Relaxed crystal structures

Si3C3H (R-3m), relaxed in r2SCAN+rVV10:
{"group": "R-3m", "cell": {"a": 3.089, "c": 52.121}, "sites": [["Si", "6c", 0, 0, 0.0228], ["C", "6c", 0, 0, 0.3684], ["Si", "6c", 0, 0, 0.4045], ["C", "6c", 0, 0, 0.7499], ["Si", "6c", 0, 0, 0.786], ["C", "6c", 0, 0, 0.1306], ["H", "6c", 0, 0, 0.1518]]}

Si7C7H (P-3m1), relaxed in r2SCAN+rVV10:
{"group": "P-3m1", "cell": {"a": 3.077, "c": 37.534}, "sites": [["Si", "2c", 0, 0, 0.0317], ["C", "2d", "1/3", "2/3", 0.0487], ["Si", "2d", "1/3", "2/3", 0.0991], ["C", "2c", 0, 0, 0.116], ["Si", "2c", 0, 0, 0.1663], ["C", "2d", "1/3", "2/3", 0.1832], ["Si", "2d", "1/3", "2/3", 0.2335], ["C", "2c", 0, 0, 0.2504], ["Si", "2c", 0, 0, 0.3007], ["C", "2d", "1/3", "2/3", 0.3176], ["Si", "2d", "1/3", "2/3", 0.3679], ["C", "2c", 0, 0, 0.3848], ["Si", "2c", 0, 0, 0.4351], ["C", "2d", "1/3", "2/3", 0.451], ["H", "2d", "1/3", "2/3", 0.4803]]}

AlSi6C6NH (P-3m1), relaxed in r2SCAN+rVV10:
{"group": "P-3m1", "cell": {"a": 3.079, "c": 37.572}, "sites": [["Si", "2c", 0, 0, 0.0316], ["C", "2d", "1/3", "2/3", 0.0486], ["Si", "2d", "1/3", "2/3", 0.099], ["C", "2c", 0, 0, 0.1158], ["Si", "2c", 0, 0, 0.1661], ["C", "2d", "1/3", "2/3", 0.1829], ["Si", "2d", "1/3", "2/3", 0.2332], ["C", "2c", 0, 0, 0.2501], ["Si", "2c", 0, 0, 0.3004], ["C", "2d", "1/3", "2/3", 0.3171], ["Al", "2d", "1/3", "2/3", 0.3687], ["N", "2c", 0, 0, 0.3887], ["Si", "2c", 0, 0, 0.4354], ["C", "2d", "1/3", "2/3", 0.4511], ["H", "2d", "1/3", "2/3", 0.4804]]}

AlSi12C12NH (P-3m1), relaxed in r2SCAN+rVV10:
{"group": "P-3m1", "cell": {"a": 3.078, "c": 67.728}, "sites": [["Si", "2c", 0, 0, 0.0175], ["C", "2d", "1/3", "2/3", 0.027], ["Si", "2d", "1/3", "2/3", 0.0549], ["C", "2c", 0, 0, 0.0643], ["Si", "2c", 0, 0, 0.0921], ["C", "2d", "1/3", "2/3", 0.1015], ["Si", "2d", "1/3", "2/3", 0.1294], ["C", "2c", 0, 0, 0.1387], ["Si", "2c", 0, 0, 0.1665], ["C", "2d", "2/3", "1/3", 0.1758], ["Si", "2d", "2/3", "1/3", 0.2036], ["C", "2d", "1/3", "2/3", 0.2129], ["Si", "2d", "1/3", "2/3", 0.2407], ["C", "2c", 0, 0, 0.25], ["Si", "2c", 0, 0, 0.2778], ["C", "2d", "2/3", "1/3", 0.2871], ["Si", "2d", "2/3", "1/3", 0.3149], ["C", "2d", "1/3", "2/3", 0.3242], ["Si", "2d", "1/3", "2/3", 0.3521], ["C", "2c", 0, 0, 0.3613], ["Al", "2c", 0, 0, 0.3899], ["N", "2d", "1/3", "2/3", 0.401], ["Si", "2d", "1/3", "2/3", 0.4268], ["C", "2c", 0, 0, 0.4361], ["Si", "2c", 0, 0, 0.464], ["C", "2d", "1/3", "2/3", 0.4728], ["H", "2d", "1/3", "2/3", 0.4891]]}

AlSi12C12NH (P-3m1), relaxed in r2SCAN:
{"group": "P-3m1", "cell": {"a": 3.081, "c": 68.109}, "sites": [["Si", "2c", 0, 0, 0.0175], ["C", "2d", "1/3", "2/3", 0.0269], ["Si", "2d", "1/3", "2/3", 0.0547], ["C", "2c", 0, 0, 0.064], ["Si", "2c", 0, 0, 0.0917], ["C", "2d", "1/3", "2/3", 0.101], ["Si", "2d", "1/3", "2/3", 0.1288], ["C", "2c", 0, 0, 0.1381], ["Si", "2c", 0, 0, 0.1658], ["C", "2d", "2/3", "1/3", 0.175], ["Si", "2d", "2/3", "1/3", 0.2027], ["C", "2d", "1/3", "2/3", 0.2119], ["Si", "2d", "1/3", "2/3", 0.2396], ["C", "2c", 0, 0, 0.2488], ["Si", "2c", 0, 0, 0.2765], ["C", "2d", "2/3", "1/3", 0.2858], ["Si", "2d", "2/3", "1/3", 0.3135], ["C", "2d", "1/3", "2/3", 0.3227], ["Si", "2d", "1/3", "2/3", 0.3504], ["C", "2c", 0, 0, 0.3596], ["Al", "2c", 0, 0, 0.3881], ["N", "2d", "1/3", "2/3", 0.3991], ["Si", "2d", "1/3", "2/3", 0.4248], ["C", "2c", 0, 0, 0.4341], ["Si", "2c", 0, 0, 0.4618], ["C", "2d", "1/3", "2/3", 0.4706], ["H", "2d", "1/3", "2/3", 0.4867]]}

AlSi6C7H (P-3m1), relaxed in r2SCAN+rVV10:
{"group": "P-3m1", "cell": {"a": 3.128, "c": 36.417}, "sites": [["Al", "2d", "1/3", "2/3", 0.0255], ["C", "2d", "2/3", "1/3", 0.0359], ["Si", "2d", "2/3", "1/3", 0.0868], ["C", "2d", "1/3", "2/3", 0.1042], ["Si", "2d", "1/3", "2/3", 0.1561], ["C", "2d", "2/3", "1/3", 0.1732], ["Si", "2d", "2/3", "1/3", 0.2252], ["C", "2d", "1/3", "2/3", 0.2423], ["Si", "2d", "1/3", "2/3", 0.2943], ["C", "2d", "2/3", "1/3", 0.3114], ["Si", "2d", "2/3", "1/3", 0.3633], ["C", "2d", "1/3", "2/3", 0.3805], ["Si", "2d", "1/3", "2/3", 0.4325], ["C", "2d", "2/3", "1/3", 0.4486], ["H", "2d", "2/3", "1/3", 0.4788]]}

AlSi12C12NH (P3m1), relaxed in r2SCAN+rVV10:
{"group": "P3m1", "cell": {"a": 3.079, "c": 67.749}, "sites": [["H", "1a", 0, 0, 0.0125], ["Si", "1a", 0, 0, 0.0346], ["C", "1b", "1/3", "2/3", 0.0435], ["Si", "1b", "1/3", "2/3", 0.0715], ["C", "1c", "2/3", "1/3", 0.0806], ["Si", "1c", "2/3", "1/3", 0.1086], ["C", "1a", 0, 0, 0.1177], ["Si", "1a", 0, 0, 0.1457], ["C", "1b", "1/3", "2/3", 0.1548], ["Si", "1b", "1/3", "2/3", 0.1828], ["C", "1c", "2/3", "1/3", 0.1919], ["Si", "1c", "2/3", "1/3", 0.2199], ["C", "1a", 0, 0, 0.229], ["Si", "1a", 0, 0, 0.257], ["C", "1b", "1/3", "2/3", 0.2661], ["Si", "1b", "1/3", "2/3", 0.2941], ["C", "1c", "2/3", "1/3", 0.3031], ["Al", "1c", "2/3", "1/3", 0.332], ["N", "1b", "1/3", "2/3", 0.3427], ["Si", "1b", "1/3", "2/3", 0.3687], ["C", "1c", "2/3", "1/3", 0.3778], ["Si", "1c", "2/3", "1/3", 0.4058], ["C", "1a", 0, 0, 0.4149], ["Si", "1a", 0, 0, 0.4429], ["C", "1b", "1/3", "2/3", 0.452], ["Si", "1b", "1/3", "2/3", 0.48], ["C", "1c", "2/3", "1/3", 0.4891], ["Si", "1c", "2/3", "1/3", 0.5171], ["C", "1a", 0, 0, 0.5262], ["Si", "1a", 0, 0, 0.5542], ["C", "1b", "1/3", "2/3", 0.5633], ["Si", "1b", "1/3", "2/3", 0.5913], ["C", "1c", "2/3", "1/3", 0.6004], ["Si", "1c", "2/3", "1/3", 0.6284], ["C", "1a", 0, 0, 0.6374], ["Al", "1a", 0, 0, 0.6662], ["N", "1c", "2/3", "1/3", 0.677], ["Si", "1c", "2/3", "1/3", 0.703], ["C", "1a", 0, 0, 0.7121], ["Si", "1a", 0, 0, 0.7401], ["C", "1b", "1/3", "2/3", 0.7492], ["Si", "1b", "1/3", "2/3", 0.7772], ["C", "1c", "2/3", "1/3", 0.7863], ["Si", "1c", "2/3", "1/3", 0.8143], ["C", "1a", 0, 0, 0.8234], ["Si", "1a", 0, 0, 0.8514], ["C", "1b", "1/3", "2/3", 0.8605], ["Si", "1b", "1/3", "2/3", 0.8885], ["C", "1c", "2/3", "1/3", 0.8976], ["Si", "1c", "2/3", "1/3", 0.9256], ["C", "1a", 0, 0, 0.9347], ["Si", "1a", 0, 0, 0.9627], ["C", "1b", "1/3", "2/3", 0.9712], ["H", "1b", "1/3", "2/3", 0.9875]]}
